Relaxed point defects in Ti2PtSi2 (C2/m)

Each is one defect in a periodic cell, named by the atoms that it adds and removes. Nearby atoms may have rearranged, and its site needn't be the most stable one. Unless it was free, the lattice is the bulk crystal's, which may come from another functional.

One Ti vacancy (Pt12Si24Ti23), relaxed in r2SCAN:
59
Lattice="0.6087 5.7202 8.0166 -0.6087 5.7202 -8.0166 -8.6675 0 15.9038" pbc="T T T"
Ti -1.351 5.72 -3.198
Pt -2.203 3.815 -1.212
Pt -2.203 7.625 -1.212
Si -1.004 1.904 -0.583
Si -0.979 5.72 -0.551
Si -1.004 9.537 -0.583
Pt -2.741 5.72 1.158
Ti -5.577 5.72 1.418
Ti -0.647 3.826 1.496
Ti -0.647 7.614 1.496
Si -1.29 1.811 3.024
Si -1.29 9.629 3.024
Si -1.336 5.72 3.118
Ti -3.587 3.797 3.17
Ti -3.587 7.643 3.17
Ti -5.684 5.72 4.729
Si -2.967 1.895 4.822
Ti -0.736 3.791 4.78
Ti -0.736 7.65 4.78
Si -2.967 9.545 4.822
Si -3.004 5.72 4.851
Ti -3.694 3.803 6.458
Ti -3.694 7.637 6.458
Pt -6.559 3.807 6.791
Pt -1.589 5.72 6.777
Pt -6.559 7.634 6.791
Si -5.311 1.899 7.365
Si -5.311 5.72 7.358
Si -5.311 9.541 7.365
Si -3.352 1.915 8.531
Si -3.342 5.72 8.504
Si -3.352 9.525 8.531
Pt -7.128 5.72 9.039
Pt -2.115 3.813 9.148
Pt -2.115 7.627 9.148
Ti -4.976 3.827 9.424
Ti -4.976 7.613 9.424
Si -5.709 5.72 11.032
Si -5.67 1.908 11.058
Ti -7.867 3.792 11.138
Ti -7.867 7.648 11.138
Si -5.67 9.532 11.058
Ti -3.004 5.72 11.161
Ti -5.066 3.826 12.727
Ti -5.066 7.614 12.727
Si -7.33 1.893 12.833
Si -7.358 5.72 12.795
Si -7.33 9.548 12.833
Ti -8.022 3.822 14.428
Ti -8.022 7.618 14.428
Ti -3.086 5.72 14.475
Pt -5.935 5.72 14.743
Si -7.673 5.72 16.488
Si -7.751 1.9 16.553
Si -7.751 9.54 16.553
Pt -6.447 3.809 17.103
Pt -6.447 7.632 17.103
Ti -7.314 5.72 19.144
Ti -7.436 5.72 22.487

One Pt vacancy (Pt11Si24Ti24), relaxed in r2SCAN:
59
Lattice="0.6087 5.7202 8.0166 -0.6087 5.7202 -8.0166 -8.6675 0 15.9038" pbc="T T T"
Ti -1.207 5.72 -6.536
Ti -1.36 5.72 -3.211
Pt -2.206 3.799 -1.17
Pt -2.206 7.641 -1.17
Si -0.964 5.72 -0.573
Si -0.913 1.91 -0.537
Si -0.913 9.53 -0.537
Pt -2.735 5.72 1.134
Ti -5.627 5.72 1.396
Ti -0.63 3.8 1.466
Ti -0.63 7.64 1.466
Si -1.359 1.908 3.103
Si -1.334 5.72 3.094
Si -1.359 9.532 3.103
Ti -3.594 3.801 3.167
Ti -3.594 7.639 3.167
Ti -5.681 5.72 4.725
Ti -0.725 3.804 4.803
Ti -0.725 7.636 4.803
Si -2.99 1.902 4.867
Si -2.986 5.72 4.857
Si -2.99 9.539 4.867
Ti -3.699 3.826 6.473
Ti -3.699 7.614 6.473
Pt -6.545 3.832 6.75
Pt -1.561 5.72 6.823
Pt -6.545 7.608 6.75
Si -5.334 1.911 7.355
Si -5.385 5.72 7.426
Si -5.334 9.529 7.355
Si -8.146 4.072 8.523
Si -3.374 5.72 8.507
Si -8.146 7.368 8.523
Si -3.384 1.914 8.55
Si -3.384 9.526 8.55
Pt -2.126 3.82 9.139
Pt -2.126 7.621 9.139
Ti -5.036 3.864 9.396
Ti -5.036 7.576 9.396
Si -5.667 1.919 11.04
Si -5.804 5.72 10.952
Si -5.667 9.521 11.04
Ti -7.956 3.811 11.129
Ti -7.956 7.629 11.129
Ti -3.03 5.72 11.187
Ti -5.064 3.872 12.712
Ti -5.064 7.569 12.712
Si -7.315 1.919 12.791
Si -7.353 5.72 12.774
Si -7.315 9.521 12.791
Ti -8.005 3.809 14.423
Ti -8.005 7.632 14.423
Ti -3.089 5.72 14.501
Pt -5.939 5.72 14.737
Si -7.642 5.72 16.494
Pt -6.497 3.738 17.108
Pt -6.497 7.702 17.108
Ti -7.305 5.72 19.134
Ti -7.42 5.72 22.388

One Si vacancy (Pt12Si23Ti24), relaxed in r2SCAN:
59
Lattice="0.6087 5.7202 8.0166 -0.6087 5.7202 -8.0166 -8.6675 0 15.9038" pbc="T T T"
Ti -1.245 5.72 -6.54
Ti -1.356 5.72 -3.17
Pt -2.07 4.038 -1.15
Pt -2.07 7.402 -1.15
Si -1.027 1.971 -0.578
Si -1.027 9.469 -0.578
Pt -2.683 5.72 1.09
Ti -5.567 5.72 1.413
Ti -0.675 3.811 1.479
Ti -0.675 7.63 1.479
Si -1.323 1.889 3.115
Si -1.355 5.72 3.09
Si -1.323 9.551 3.115
Ti -3.595 3.794 3.185
Ti -3.595 7.647 3.185
Ti -5.659 5.72 4.702
Ti -0.734 3.802 4.788
Ti -0.734 7.638 4.788
Si -2.943 1.891 4.893
Si -2.994 5.72 4.866
Si -2.943 9.549 4.893
Ti -3.634 3.775 6.502
Ti -3.634 7.666 6.502
Pt -6.528 3.808 6.734
Pt -6.528 7.632 6.734
Pt -1.579 5.72 6.816
Si -5.292 5.72 7.347
Si -5.303 1.904 7.383
Si -5.303 9.536 7.383
Si -3.32 1.895 8.534
Si -3.352 5.72 8.546
Si -3.32 9.545 8.534
Pt -7.062 5.72 9.079
Pt -2.133 3.817 9.18
Pt -2.133 7.623 9.18
Ti -4.984 3.808 9.425
Ti -4.984 7.632 9.425
Si -5.68 1.911 11.037
Si -5.68 9.529 11.037
Ti -7.91 3.805 11.104
Si -5.675 5.72 11.052
Ti -7.91 7.635 11.104
Ti -2.998 5.72 11.216
Ti -5.044 3.811 12.736
Ti -5.044 7.629 12.736
Si -7.323 1.891 12.793
Si -7.327 5.72 12.817
Si -7.323 9.55 12.793
Ti -8.023 3.785 14.423
Ti -8.023 7.655 14.423
Ti -3.067 5.72 14.522
Pt -5.962 5.72 14.805
Si -7.933 5.72 16.335
Si -7.678 1.921 16.473
Si -7.678 9.519 16.473
Pt -6.498 3.886 17.087
Pt -6.498 7.554 17.087
Ti -7.329 5.72 19.096
Ti -7.428 5.72 22.452
